Relaxed structures from a DFT study of interstitial H near the interface of pseudomorphic Al0.25Ga0.75N on GaN(0001)

They can include metastable forms and reference structures, such as a clean host or a free molecule. Learned potentials proposed many of the starting structures, and made any amorphous part.

A periodic cell (Al20Ga140HN160, net moment 1 μB), relaxed in r2SCAN:
321
Lattice="12.7344 0 0 0 11.0283 0 0 0 25.7721" pbc="T T T"
N 0.002 1.843 0.707
N 3.187 1.84 0.658
N 6.37 1.843 0.706
N 9.552 1.841 0.66
N 1.593 4.598 0.707
N 4.781 4.598 0.704
N 7.959 4.598 0.705
N 11.145 4.598 0.708
N 0.001 7.357 0.658
N 3.187 7.358 0.704
N 6.369 7.356 0.66
N 9.551 7.358 0.705
N 1.595 10.11 0.704
N 4.776 10.111 0.705
N 7.962 10.112 0.706
N 11.142 10.111 0.705
Ga 1.601 0.923 1.324
Ga 4.774 0.924 1.328
Ga 7.966 0.925 1.33
Ga 11.137 0.924 1.326
Ga 0.002 3.68 1.338
Ga 3.189 3.672 1.321
Ga 6.37 3.679 1.34
Ga 9.55 3.673 1.326
Ga 1.589 6.444 1.321
Ga 4.783 6.44 1.328
Ga 7.955 6.44 1.329
Ga 11.148 6.442 1.324
Ga 0.001 9.189 1.327
Ga 3.186 9.194 1.339
Ga 6.369 9.187 1.329
Ga 9.551 9.194 1.341
N 1.601 0.921 3.281
N 4.779 0.923 3.285
N 7.965 0.925 3.287
N 11.141 0.922 3.284
N 0.004 3.681 3.298
N 3.194 3.675 3.279
N 6.372 3.679 3.293
N 9.551 3.677 3.285
N 1.593 6.446 3.279
N 4.78 6.438 3.285
N 7.959 6.438 3.286
N 11.145 6.444 3.282
N 0.002 9.193 3.285
N 3.188 9.195 3.292
N 6.37 9.192 3.286
N 9.552 9.195 3.294
Ga 0.005 1.83 3.902
Ga 3.19 1.839 3.92
Ga 6.371 1.84 3.922
Ga 9.553 1.842 3.926
Ga 1.611 4.608 3.888
Ga 4.782 4.6 3.918
Ga 7.961 4.601 3.921
Ga 11.136 4.607 3.902
Ga 0.001 7.359 3.92
Ga 3.189 7.358 3.918
Ga 6.369 7.357 3.925
Ga 9.55 7.357 3.921
Ga 1.595 10.111 3.919
Ga 4.78 10.113 3.921
Ga 7.959 10.114 3.923
Ga 11.144 10.112 3.92
N 0.01 1.84 5.869
N 3.188 1.839 5.879
N 6.372 1.841 5.88
N 9.559 1.845 5.888
N 1.626 4.617 5.856
N 4.782 4.598 5.878
N 7.963 4.601 5.881
N 11.147 4.606 5.869
N 0 7.357 5.879
N 3.187 7.357 5.877
N 6.368 7.356 5.882
N 9.55 7.358 5.88
N 1.594 10.112 5.878
N 4.778 10.113 5.879
N 7.96 10.116 5.88
N 11.146 10.114 5.881
Ga 0.041 3.703 6.364
Ga 1.601 0.917 6.509
Ga 4.783 0.919 6.515
Ga 7.962 0.923 6.518
Ga 11.148 0.918 6.511
Ga 3.199 3.674 6.502
Ga 6.371 3.677 6.514
Ga 9.549 3.686 6.511
Ga 4.778 6.436 6.513
Ga 7.958 6.439 6.517
Ga 11.14 6.445 6.51
Ga 1.596 6.45 6.502
Ga 0.002 9.196 6.515
Ga 3.189 9.194 6.512
Ga 6.369 9.194 6.517
Ga 9.549 9.197 6.514
H 11.762 3.116 8.099
N 12.609 3.607 8.426
N 1.617 0.897 8.471
N 4.78 0.916 8.473
N 7.965 0.927 8.476
N 11.157 0.929 8.481
N 3.158 3.665 8.464
N 6.357 3.673 8.474
N 9.558 3.689 8.481
N 1.568 6.418 8.464
N 4.767 6.426 8.471
N 7.953 6.435 8.475
N 11.13 6.469 8.472
N 0 9.195 8.474
N 3.187 9.177 8.473
N 6.367 9.191 8.473
N 9.544 9.204 8.473
Ga 3.198 1.825 9.118
Ga 6.369 1.835 9.116
Ga 9.548 1.84 9.127
Ga 1.644 4.626 9.13
Ga 4.772 4.594 9.112
Ga 7.941 4.599 9.115
Ga 3.184 7.346 9.113
Ga 6.359 7.354 9.111
Ga 9.526 7.377 9.118
Ga 12.726 7.367 9.119
Ga 1.603 10.085 9.118
Ga 4.778 10.105 9.115
Ga 7.951 10.118 9.116
Ga 11.136 10.104 9.116
Ga 0.052 1.708 9.193
Ga 11.05 4.707 9.192
N 0.003 1.823 11.104
N 3.18 1.833 11.067
N 6.363 1.835 11.071
N 9.549 1.84 11.074
N 1.569 4.584 11.052
N 4.759 4.592 11.066
N 7.952 4.596 11.07
N 11.127 4.609 11.103
N 3.172 7.341 11.066
N 6.358 7.35 11.064
N 9.542 7.353 11.073
N 12.725 7.354 11.068
N 1.587 10.107 11.073
N 4.771 10.107 11.07
N 7.95 10.112 11.071
N 11.14 10.111 11.072
Ga 1.607 0.906 11.738
Ga 4.774 0.915 11.715
Ga 7.953 0.919 11.717
Ga 11.126 0.911 11.731
Ga 3.178 3.665 11.715
Ga 6.357 3.674 11.702
Ga 9.53 3.671 11.73
Ga 12.719 3.671 11.714
Ga 1.578 6.436 11.715
Ga 4.77 6.431 11.712
Ga 7.947 6.435 11.715
Ga 11.134 6.456 11.738
Ga 3.182 9.183 11.703
Ga 6.362 9.187 11.713
Ga 9.541 9.194 11.706
Ga 12.73 9.191 11.719
N 6.36 3.676 13.647
N 3.179 9.187 13.648
N 1.622 0.934 13.685
N 4.74 0.936 13.672
N 7.986 0.938 13.674
N 11.106 0.936 13.681
N 3.175 3.639 13.669
N 9.544 3.64 13.68
N 12.728 3.675 13.65
N 1.554 6.447 13.669
N 4.801 6.449 13.669
N 7.923 6.451 13.672
N 11.168 6.455 13.685
N 6.363 9.154 13.671
N 9.546 9.191 13.65
N 12.731 9.154 13.675
Al 3.183 1.837 14.283
Ga 6.363 1.839 14.291
Al 9.544 1.837 14.285
Ga 12.731 1.836 14.297
Ga 1.586 4.593 14.295
Ga 4.77 4.595 14.29
Ga 7.949 4.596 14.294
Ga 11.136 4.596 14.297
Ga 3.18 7.35 14.29
Al 6.361 7.352 14.277
Ga 9.541 7.356 14.297
Al 12.731 7.353 14.284
Ga 1.59 10.104 14.297
Ga 4.771 10.107 14.291
Ga 7.954 10.109 14.292
Ga 11.137 10.106 14.297
N 3.181 1.839 16.172
N 9.547 1.838 16.174
N 6.364 1.875 16.245
N 12.731 1.874 16.248
N 1.556 4.577 16.247
N 4.802 4.577 16.244
N 7.923 4.578 16.247
N 11.17 4.578 16.248
N 3.179 7.387 16.244
N 6.363 7.352 16.169
N 9.546 7.389 16.249
N 12.732 7.353 16.173
N 1.62 10.091 16.249
N 4.74 10.091 16.245
N 7.986 10.092 16.246
N 11.108 10.091 16.249
Al 6.363 3.676 16.847
Al 12.73 3.676 16.849
Ga 4.778 6.437 16.85
Al 3.181 9.19 16.847
Ga 6.363 9.183 16.85
Al 9.546 9.191 16.849
Ga 1.596 0.923 16.852
Ga 4.767 0.922 16.851
Ga 7.961 0.923 16.852
Ga 11.133 0.923 16.853
Ga 3.18 3.67 16.852
Ga 9.546 3.67 16.853
Ga 1.583 6.437 16.853
Ga 7.948 6.437 16.852
Ga 11.145 6.438 16.852
Ga 12.731 9.183 16.854
N 6.364 3.677 18.736
N 12.732 3.677 18.738
N 3.182 9.191 18.736
N 9.548 9.192 18.738
N 1.623 0.939 18.806
N 4.74 0.939 18.805
N 7.99 0.939 18.806
N 11.107 0.939 18.807
N 3.181 3.639 18.806
N 9.548 3.639 18.806
N 1.557 6.453 18.806
N 4.806 6.453 18.805
N 7.923 6.453 18.806
N 11.174 6.454 18.806
N 6.365 9.153 18.805
N 12.732 9.153 18.808
Al 3.182 1.839 19.409
Ga 6.365 1.846 19.41
Al 9.549 1.839 19.41
Ga 12.733 1.846 19.411
Ga 1.584 4.593 19.411
Ga 4.779 4.593 19.41
Ga 7.95 4.593 19.41
Ga 11.146 4.593 19.411
Ga 3.182 7.36 19.41
Al 6.365 7.354 19.409
Ga 9.548 7.36 19.41
Al 12.732 7.353 19.41
Ga 1.596 10.107 19.41
Ga 4.768 10.107 19.41
Ga 7.962 10.107 19.41
Ga 11.134 10.107 19.411
N 3.183 1.84 21.296
N 9.55 1.84 21.297
N -0.001 7.354 21.297
N 6.366 7.354 21.296
N -0.001 1.878 21.367
N 6.366 1.878 21.366
N 1.558 4.578 21.367
N 4.808 4.578 21.366
N 7.925 4.578 21.366
N 11.175 4.578 21.367
N 3.183 7.392 21.366
N 9.55 7.392 21.366
N 1.624 10.092 21.366
N 4.742 10.092 21.365
N 7.991 10.092 21.366
N 11.108 10.092 21.367
Ga 1.598 0.925 21.969
Ga 4.769 0.924 21.969
Ga 7.965 0.925 21.969
Ga 11.135 0.925 21.97
Al -0.001 3.678 21.971
Ga 3.183 3.67 21.969
Al 6.366 3.678 21.97
Ga 9.55 3.67 21.969
Ga 1.585 6.439 21.969
Ga 4.782 6.439 21.969
Ga 7.951 6.439 21.969
Ga 11.148 6.439 21.97
Ga -0.001 9.185 21.969
Al 3.183 9.192 21.969
Ga 6.366 9.184 21.969
Al 9.549 9.192 21.97
N 1.627 0.942 23.924
N 4.742 0.941 23.924
N 7.994 0.942 23.924
N 11.108 0.942 23.925
N 3.184 3.638 23.925
N 9.551 3.638 23.925
N 0 3.679 23.862
N 6.368 3.678 23.861
N 1.557 6.456 23.925
N 4.811 6.456 23.924
N 7.924 6.456 23.924
N 11.177 6.456 23.925
N 0 9.153 23.924
N 3.184 9.193 23.86
N 6.368 9.152 23.924
N 9.55 9.193 23.861
Ga 0.001 1.845 24.526
Al 3.185 1.84 24.532
Ga 6.368 1.845 24.526
Al 9.551 1.841 24.534
Ga 1.589 4.596 24.525
Ga 4.781 4.596 24.524
Ga 7.955 4.596 24.525
Ga 11.146 4.596 24.526
Al 0 7.355 24.532
Ga 3.185 7.36 24.524
Al 6.368 7.355 24.534
Ga 9.55 7.36 24.525
Ga 1.596 10.109 24.524
Ga 4.772 10.11 24.525
Ga 7.963 10.11 24.526
Ga 11.139 10.109 24.525

A periodic cell (Al20Ga140HN160, charge +1), relaxed in HSE06:
321
Lattice="12.7344 0 0 0 11.0283 0 0 0 25.7721" pbc="T T T"
N -0.001 1.843 0.729
N 3.189 1.835 0.655
N 6.366 1.842 0.707
N 9.543 1.835 0.655
N 1.586 4.593 0.729
N 4.781 4.598 0.701
N 7.951 4.598 0.701
N 11.146 4.593 0.729
N -0.001 7.359 0.655
N 3.189 7.358 0.701
N 6.366 7.354 0.664
N 9.543 7.358 0.701
N 1.594 10.102 0.701
N 4.774 10.109 0.707
N 7.958 10.109 0.707
N 11.138 10.102 0.702
Ga 1.611 0.912 1.305
Ga 4.775 0.92 1.326
Ga 7.957 0.92 1.326
Ga 11.121 0.912 1.305
Ga 3.199 3.665 1.305
Ga 6.366 3.676 1.337
Ga 9.533 3.665 1.305
Ga 12.733 3.677 1.349
Ga 4.782 6.437 1.325
Ga 7.95 6.437 1.325
Ga 1.589 6.454 1.304
Ga 11.143 6.454 1.305
Ga -0.001 9.189 1.323
Ga 3.188 9.191 1.337
Ga 6.366 9.185 1.328
Ga 9.544 9.191 1.337
N 1.616 0.901 3.264
N 4.775 0.92 3.287
N 7.957 0.92 3.287
N 11.116 0.902 3.264
N 3.21 3.664 3.264
N 6.366 3.674 3.293
N 9.522 3.664 3.265
N 4.777 6.433 3.288
N 7.955 6.433 3.288
N 1.595 6.466 3.265
N 11.137 6.466 3.265
N -0.001 9.193 3.287
N 3.19 9.192 3.294
N 6.366 9.188 3.288
N 9.542 9.192 3.294
N -0.001 3.677 3.39
Ga -0.001 1.741 3.834
Ga 1.676 4.645 3.834
Ga 11.057 4.645 3.834
Ga 3.191 1.834 3.923
Ga 6.366 1.837 3.925
Ga 9.541 1.834 3.923
Ga 4.788 4.598 3.925
Ga 7.944 4.598 3.925
Ga -0.001 7.361 3.923
Ga 3.196 7.364 3.925
Ga 6.366 7.355 3.928
Ga 9.536 7.364 3.925
Ga 1.599 10.096 3.924
Ga 4.78 10.112 3.925
Ga 7.952 10.112 3.925
Ga 11.133 10.096 3.924
N -0.001 1.797 5.825
Ga 0 3.677 5.779
N 1.627 4.617 5.824
N 11.107 4.617 5.825
N 3.179 1.841 5.881
N 6.366 1.839 5.883
N 9.554 1.841 5.881
N 4.772 4.595 5.883
N 7.961 4.595 5.883
N -0.001 7.349 5.88
N 3.18 7.351 5.883
N 6.366 7.352 5.885
N 9.552 7.352 5.883
N 1.59 10.111 5.883
N 4.774 10.111 5.883
N 7.958 10.111 5.883
N 11.142 10.111 5.883
Ga 1.599 0.917 6.524
Ga 4.777 0.918 6.523
Ga 7.955 0.918 6.523
Ga 11.133 0.917 6.524
Ga 3.189 3.671 6.524
Ga 6.366 3.676 6.523
Ga 9.544 3.671 6.524
Ga 1.589 6.442 6.524
Ga 4.775 6.434 6.523
Ga 7.957 6.434 6.523
Ga 11.143 6.442 6.524
Ga -0.001 9.193 6.523
Ga 3.185 9.191 6.523
Ga 6.366 9.192 6.523
Ga 9.547 9.192 6.523
H 12.731 3.676 7.732
N 1.585 0.921 8.477
N 4.771 0.923 8.477
N 7.961 0.923 8.477
N 11.147 0.922 8.477
N 3.177 3.68 8.477
N 6.366 3.675 8.478
N 9.555 3.68 8.477
N 1.591 6.428 8.477
N 4.774 6.433 8.477
N 7.959 6.433 8.477
N 11.141 6.428 8.477
N -0.001 9.187 8.477
N 3.183 9.192 8.478
N 6.366 9.193 8.477
N 9.549 9.192 8.478
N 12.733 3.676 8.736
Ga 3.183 1.839 9.124
Ga 6.366 1.837 9.12
Ga 9.55 1.839 9.124
Ga 4.779 4.597 9.121
Ga 7.953 4.597 9.121
Ga -0.001 7.351 9.124
Ga 3.188 7.357 9.121
Ga 6.366 7.355 9.117
Ga 9.545 7.357 9.121
Ga 1.592 10.104 9.121
Ga 4.777 10.112 9.12
Ga 7.955 10.112 9.12
Ga 11.14 10.104 9.121
Ga -0.001 1.774 9.186
Ga 1.647 4.628 9.186
Ga 11.085 4.628 9.187
N -0.001 1.824 11.116
N 3.18 1.84 11.073
N 6.366 1.836 11.073
N 9.552 1.84 11.073
N 1.603 4.603 11.116
N 4.771 4.596 11.074
N 7.961 4.596 11.074
N 11.129 4.603 11.116
N -0.001 7.351 11.073
N 3.182 7.351 11.074
N 6.366 7.353 11.068
N 9.55 7.351 11.074
N 1.589 10.111 11.075
N 4.777 10.112 11.073
N 7.956 10.112 11.073
N 11.143 10.111 11.075
Ga 1.601 0.914 11.738
Ga 4.774 0.92 11.719
Ga 7.958 0.92 11.719
Ga 11.131 0.914 11.738
Ga -0.001 3.677 11.728
Ga 3.192 3.671 11.738
Ga 6.366 3.676 11.707
Ga 9.539 3.671 11.738
Ga 1.591 6.446 11.738
Ga 4.777 6.435 11.718
Ga 7.955 6.435 11.718
Ga 11.141 6.446 11.738
Ga -0.001 9.19 11.721
Ga 3.185 9.191 11.707
Ga 6.366 9.189 11.716
Ga 9.547 9.191 11.707
N 1.624 0.935 13.688
N 4.744 0.937 13.675
N 7.988 0.937 13.675
N 11.108 0.935 13.688
N 3.185 3.64 13.688
N 9.546 3.64 13.688
N 6.366 3.677 13.651
N 12.733 3.677 13.666
N 1.56 6.455 13.688
N 4.804 6.451 13.675
N 7.928 6.451 13.675
N 11.171 6.455 13.688
N 3.183 9.191 13.652
N 6.366 9.156 13.673
N 9.549 9.191 13.652
N 12.733 9.157 13.677
Ga -0.001 1.838 14.304
Al 3.186 1.837 14.29
Ga 6.366 1.841 14.296
Al 9.546 1.837 14.29
Ga 1.591 4.596 14.304
Ga 4.779 4.596 14.3
Ga 7.953 4.596 14.3
Ga 11.141 4.596 14.303
Al -0.001 7.356 14.291
Ga 3.186 7.356 14.3
Al 6.366 7.353 14.28
Ga 9.546 7.356 14.3
Ga 1.593 10.106 14.301
Ga 4.773 10.109 14.295
Ga 7.959 10.109 14.295
Ga 11.138 10.106 14.302
N 3.183 1.838 16.18
N 9.549 1.838 16.18
N 6.366 1.874 16.25
N -0.001 7.354 16.181
N 6.366 7.353 16.173
N 4.744 10.092 16.249
N 7.988 10.093 16.249
N -0.001 1.873 16.255
N 1.561 4.579 16.255
N 4.805 4.579 16.252
N 7.926 4.579 16.253
N 11.171 4.579 16.255
N 3.184 7.388 16.253
N 9.549 7.388 16.253
N 1.621 10.091 16.254
N 11.111 10.091 16.254
Ga 1.598 0.923 16.857
Ga 4.768 0.923 16.855
Ga 7.964 0.923 16.855
Ga 11.134 0.923 16.857
Ga 3.183 3.669 16.857
Al 6.366 3.676 16.852
Ga 9.549 3.669 16.857
Al 12.733 3.677 16.854
Ga 1.584 6.439 16.857
Ga 4.782 6.439 16.855
Ga 7.949 6.439 16.855
Ga 11.148 6.439 16.857
Al 3.183 9.191 16.852
Ga 6.366 9.182 16.852
Al 9.548 9.191 16.852
Ga 12.733 9.183 16.859
N 6.366 3.677 18.742
N 12.733 3.677 18.745
N 3.182 9.191 18.742
N 9.549 9.191 18.742
N 1.623 0.939 18.813
N 4.742 0.938 18.811
N 7.99 0.939 18.811
N 11.109 0.939 18.813
N 3.182 3.639 18.813
N 9.55 3.639 18.813
N 1.558 6.452 18.813
N 4.807 6.453 18.81
N 7.925 6.452 18.81
N 11.174 6.452 18.813
N 6.366 9.153 18.807
N 12.733 9.153 18.814
Ga -0.001 1.847 19.414
Al 3.183 1.839 19.413
Ga 6.366 1.846 19.411
Al 9.549 1.839 19.413
Ga 1.584 4.592 19.414
Ga 4.781 4.592 19.412
Ga 7.951 4.592 19.412
Ga 11.148 4.592 19.414
Al -0.001 7.352 19.413
Ga 3.183 7.361 19.412
Al 6.366 7.354 19.409
Ga 9.549 7.361 19.412
Ga 1.598 10.107 19.413
Ga 4.768 10.106 19.41
Ga 7.964 10.106 19.41
Ga 11.134 10.107 19.413
N 3.182 1.839 21.304
N 9.55 1.839 21.304
N -0.001 7.351 21.304
N 6.366 7.354 21.299
N -0.001 1.877 21.374
N 6.366 1.876 21.368
N 1.558 4.576 21.374
N 4.806 4.577 21.371
N 7.926 4.577 21.371
N 11.174 4.577 21.374
N 3.182 7.39 21.371
N 9.55 7.39 21.371
N 1.623 10.092 21.371
N 4.742 10.091 21.369
N 7.989 10.091 21.368
N 11.108 10.092 21.371
Ga 1.597 0.924 21.97
Ga 4.768 0.923 21.966
Ga 7.964 0.923 21.966
Ga 11.135 0.924 21.97
Ga 3.182 3.669 21.97
Al 6.366 3.676 21.968
Ga 9.55 3.669 21.97
Al 12.733 3.677 21.974
Ga 1.584 6.437 21.97
Ga 4.783 6.439 21.966
Ga 7.949 6.439 21.966
Ga 11.148 6.437 21.97
Ga -0.001 9.183 21.965
Al 3.183 9.191 21.968
Ga 6.366 9.182 21.968
Al 9.548 9.191 21.968
N 1.623 0.94 23.933
N 4.742 0.939 23.924
N 7.99 0.939 23.924
N 11.109 0.94 23.933
N 3.181 3.639 23.932
N 9.551 3.639 23.932
N 6.366 3.675 23.862
N 12.733 3.677 23.875
N 1.558 6.451 23.933
N 4.811 6.455 23.924
N 7.921 6.455 23.924
N 11.174 6.452 23.933
N 3.184 9.192 23.862
N 6.366 9.151 23.927
N 9.548 9.192 23.862
N 12.733 9.151 23.923
Ga -0.001 1.844 24.529
Al 3.186 1.837 24.526
Ga 6.366 1.843 24.521
Al 9.546 1.837 24.526
Ga 1.586 4.593 24.529
Ga 4.782 4.596 24.517
Ga 7.95 4.596 24.517
Ga 11.146 4.593 24.529
Al -0.001 7.355 24.526
Ga 3.187 7.359 24.518
Al 6.366 7.354 24.533
Ga 9.545 7.359 24.517
Ga 1.596 10.104 24.517
Ga 4.771 10.108 24.522
Ga 7.96 10.108 24.522
Ga 11.136 10.103 24.517

A periodic cell (Al20Ga140HN160, charge +1), relaxed in HSE06:
321
Lattice="12.7344 0 0 0 11.0283 0 0 0 25.7721" pbc="T T T"
N 3.18 1.841 0.666
N 6.362 1.843 0.71
N 9.545 1.839 0.664
N 12.73 1.843 0.713
N 1.586 4.597 0.713
N 4.773 4.597 0.71
N 7.95 4.597 0.709
N 11.139 4.597 0.713
N 3.181 7.358 0.71
N 6.363 7.355 0.666
N 9.545 7.358 0.708
N 12.731 7.356 0.664
N 1.59 10.111 0.71
N 4.769 10.111 0.711
N 7.956 10.111 0.71
N 11.136 10.11 0.709
Ga 1.594 0.923 1.325
Ga 4.766 0.924 1.329
Ga 7.957 0.924 1.327
Ga 11.131 0.923 1.323
Ga 3.181 3.673 1.325
Ga 6.362 3.679 1.34
Ga 9.542 3.672 1.321
Ga 12.729 3.679 1.338
Ga 1.584 6.442 1.323
Ga 4.776 6.439 1.327
Ga 7.949 6.439 1.326
Ga 11.142 6.443 1.32
Ga 3.18 9.194 1.341
Ga 6.362 9.188 1.328
Ga 9.545 9.194 1.339
Ga 12.73 9.189 1.326
N 1.59 0.922 3.289
N 4.766 0.924 3.291
N 7.953 0.923 3.289
N 11.131 0.92 3.286
N 3.18 3.676 3.289
N 6.36 3.679 3.298
N 9.538 3.674 3.284
N 12.727 3.681 3.304
N 1.586 6.443 3.286
N 4.772 6.438 3.29
N 7.951 6.437 3.289
N 11.138 6.445 3.284
N 3.179 9.195 3.299
N 6.361 9.191 3.29
N 9.544 9.194 3.297
N 12.729 9.193 3.289
Ga 3.178 1.841 3.925
Ga 6.36 1.84 3.92
Ga 9.542 1.838 3.919
Ga 12.727 1.829 3.9
Ga 1.596 4.606 3.901
Ga 4.771 4.6 3.919
Ga 7.949 4.599 3.917
Ga 11.12 4.608 3.887
Ga 3.182 7.357 3.919
Ga 6.362 7.356 3.924
Ga 9.542 7.357 3.917
Ga 12.73 7.358 3.919
Ga 1.587 10.111 3.919
Ga 4.772 10.114 3.921
Ga 7.951 10.113 3.92
Ga 11.136 10.11 3.918
N 3.172 1.845 5.89
N 6.359 1.84 5.882
N 9.543 1.839 5.882
N 12.721 1.84 5.873
N 1.584 4.606 5.874
N 4.768 4.6 5.884
N 7.95 4.597 5.881
N 11.107 4.615 5.861
N 3.181 7.357 5.883
N 6.364 7.355 5.884
N 9.545 7.356 5.88
N 12.731 7.357 5.883
N 1.585 10.114 5.883
N 4.771 10.115 5.883
N 7.953 10.112 5.882
N 11.137 10.111 5.881
Ga 12.692 3.701 6.359
Ga 1.583 0.918 6.509
Ga 4.769 0.923 6.516
Ga 7.948 0.918 6.513
Ga 11.13 0.916 6.508
Ga 3.182 3.686 6.509
Ga 6.36 3.676 6.512
Ga 9.532 3.673 6.5
Ga 1.591 6.445 6.509
Ga 4.773 6.439 6.516
Ga 7.953 6.435 6.512
Ga 11.136 6.449 6.501
Ga 3.182 9.197 6.512
Ga 6.362 9.194 6.515
Ga 9.542 9.193 6.511
Ga 12.729 9.196 6.513
H 0.965 3.117 8.108
N 0.119 3.609 8.428
N 1.573 0.931 8.481
N 4.766 0.927 8.476
N 7.952 0.915 8.473
N 11.115 0.897 8.473
N 3.171 3.688 8.481
N 6.373 3.673 8.474
N 9.574 3.665 8.465
N 4.777 6.435 8.475
N 7.965 6.425 8.471
N 11.164 6.416 8.466
N 1.602 6.468 8.473
N 3.187 9.204 8.473
N 6.365 9.19 8.474
N 9.545 9.176 8.473
N 12.731 9.195 8.474
Ga 3.184 1.839 9.126
Ga 6.363 1.834 9.115
Ga 9.534 1.824 9.117
Ga 4.79 4.599 9.114
Ga 7.959 4.593 9.111
Ga 11.087 4.625 9.129
Ga 9.547 7.345 9.112
Ga 0.006 7.367 9.118
Ga 3.205 7.378 9.117
Ga 6.372 7.353 9.11
Ga 1.595 10.105 9.115
Ga 4.781 10.117 9.115
Ga 7.954 10.104 9.114
Ga 11.127 10.084 9.117
Ga 12.68 1.707 9.193
Ga 1.682 4.707 9.192
N 11.163 4.583 11.048
N 3.182 1.84 11.072
N 6.368 1.834 11.069
N 9.552 1.833 11.065
N 12.728 1.823 11.101
N 1.604 4.608 11.101
N 4.779 4.596 11.068
N 7.973 4.591 11.064
N 6.373 7.349 11.062
N 9.56 7.339 11.064
N 0.006 7.353 11.066
N 3.189 7.352 11.071
N 1.591 10.111 11.069
N 4.781 10.112 11.069
N 7.96 10.106 11.068
N 11.144 10.106 11.071
Ga 1.605 0.911 11.732
Ga 4.778 0.918 11.717
Ga 7.957 0.914 11.715
Ga 11.124 0.905 11.738
Ga 0.013 3.67 11.714
Ga 3.201 3.671 11.731
Ga 6.374 3.673 11.702
Ga 9.553 3.664 11.715
Ga 4.784 6.435 11.715
Ga 7.961 6.431 11.712
Ga 11.154 6.436 11.715
Ga 1.597 6.455 11.738
Ga 0.001 9.19 11.719
Ga 3.19 9.193 11.706
Ga 6.369 9.185 11.713
Ga 9.55 9.182 11.703
N 0.004 3.674 13.648
N 6.371 3.675 13.644
N 3.185 9.191 13.648
N 9.553 9.186 13.646
N 1.624 0.935 13.679
N 4.747 0.936 13.672
N 7.991 0.935 13.67
N 11.111 0.932 13.682
N 3.188 3.641 13.678
N 9.558 3.64 13.665
N 4.808 6.45 13.67
N 7.932 6.448 13.666
N 11.177 6.445 13.666
N 1.565 6.454 13.682
N 0.001 9.154 13.672
N 6.369 9.154 13.669
Ga 0.001 1.837 14.3
Al 3.188 1.836 14.286
Ga 6.369 1.839 14.294
Al 9.549 1.837 14.283
Ga 1.595 4.595 14.3
Ga 4.784 4.595 14.297
Ga 7.961 4.593 14.292
Ga 11.148 4.592 14.298
Al 0.001 7.352 14.284
Ga 3.191 7.356 14.299
Al 6.371 7.351 14.277
Ga 9.552 7.35 14.292
Ga 1.596 10.105 14.299
Ga 4.777 10.108 14.294
Ga 7.962 10.106 14.293
Ga 11.14 10.102 14.3
N 3.185 1.838 16.174
N 9.551 1.839 16.172
N 0.001 1.873 16.248
N 6.368 1.873 16.245
N 1.562 4.577 16.248
N 4.808 4.578 16.246
N 7.931 4.577 16.243
N 11.174 4.577 16.246
N 0 7.352 16.173
N 3.186 7.387 16.248
N 6.369 7.351 16.168
N 9.553 7.385 16.243
N 1.623 10.091 16.248
N 4.746 10.091 16.245
N 7.991 10.091 16.244
N 11.113 10.09 16.248
Al 6.369 3.676 16.849
Al 9.55 9.189 16.849
Ga 1.6 0.923 16.856
Ga 4.77 0.923 16.854
Ga 7.966 0.922 16.853
Ga 11.135 0.923 16.855
Al 0.001 3.676 16.852
Ga 3.186 3.668 16.855
Ga 9.551 3.667 16.855
Ga 1.586 6.438 16.855
Ga 4.785 6.438 16.854
Ga 7.953 6.437 16.852
Ga 11.15 6.437 16.855
Ga 0 9.181 16.857
Al 3.185 9.191 16.851
Ga 6.368 9.181 16.852
N -0.001 3.676 18.74
N 6.367 3.676 18.738
N 3.183 9.191 18.739
N 9.55 9.19 18.738
N 1.623 0.938 18.808
N 4.743 0.938 18.807
N 7.991 0.938 18.806
N 11.11 0.938 18.807
N 3.183 3.639 18.808
N 9.55 3.639 18.807
N 1.559 6.452 18.808
N 4.808 6.452 18.807
N 7.926 6.452 18.805
N 11.174 6.452 18.808
N -0.001 9.153 18.809
N 6.367 9.153 18.806
Ga -0.001 1.846 19.414
Al 3.183 1.839 19.412
Ga 6.367 1.846 19.412
Al 9.55 1.838 19.411
Ga 1.585 4.592 19.414
Ga 4.782 4.592 19.413
Ga 7.952 4.592 19.413
Ga 11.149 4.591 19.414
Al 0 7.352 19.412
Ga 3.184 7.361 19.413
Al 6.367 7.353 19.411
Ga 9.55 7.36 19.413
Ga 1.598 10.106 19.414
Ga 4.769 10.106 19.413
Ga 7.965 10.105 19.412
Ga 11.134 10.105 19.413
N 3.182 1.839 21.3
N 9.549 1.839 21.3
N 6.366 7.354 21.299
N 12.733 7.353 21.301
N 6.365 1.877 21.369
N 12.733 1.877 21.37
N 1.558 4.577 21.37
N 4.806 4.578 21.369
N 7.925 4.578 21.369
N 11.173 4.578 21.37
N 3.182 7.391 21.369
N 9.549 7.39 21.369
N 1.622 10.092 21.37
N 4.742 10.092 21.369
N 7.989 10.092 21.368
N 11.108 10.092 21.369
Ga 1.597 0.925 21.971
Ga 4.766 0.924 21.971
Ga 7.964 0.924 21.97
Ga 11.133 0.924 21.971
Ga 3.182 3.669 21.971
Al 6.365 3.677 21.972
Ga 9.549 3.669 21.971
Al 12.732 3.677 21.973
Ga 1.583 6.439 21.971
Ga 4.781 6.439 21.971
Ga 7.949 6.439 21.97
Ga 11.148 6.439 21.971
Al 3.182 9.192 21.972
Ga 6.365 9.183 21.971
Al 9.548 9.192 21.971
Ga 12.732 9.183 21.97
N 1.623 0.941 23.929
N 4.738 0.941 23.928
N 7.989 0.941 23.928
N 11.105 0.941 23.929
N 3.18 3.639 23.929
N 9.547 3.639 23.929
N 6.363 3.678 23.866
N 12.731 3.678 23.868
N 1.555 6.455 23.929
N 4.807 6.455 23.928
N 7.921 6.455 23.928
N 11.173 6.455 23.929
N 3.181 9.193 23.866
N 6.364 9.153 23.928
N 9.547 9.193 23.865
N 12.731 9.153 23.928
Al 3.181 1.84 24.535
Ga 6.364 1.845 24.526
Al 9.546 1.839 24.534
Ga 12.731 1.845 24.526
Ga 1.585 4.595 24.526
Ga 4.777 4.595 24.526
Ga 7.95 4.595 24.525
Ga 11.143 4.595 24.526
Ga 3.181 7.36 24.526
Al 6.364 7.355 24.536
Ga 9.546 7.36 24.524
Al 12.732 7.355 24.534
Ga 1.593 10.108 24.526
Ga 4.768 10.109 24.526
Ga 7.959 10.109 24.526
Ga 11.135 10.108 24.525
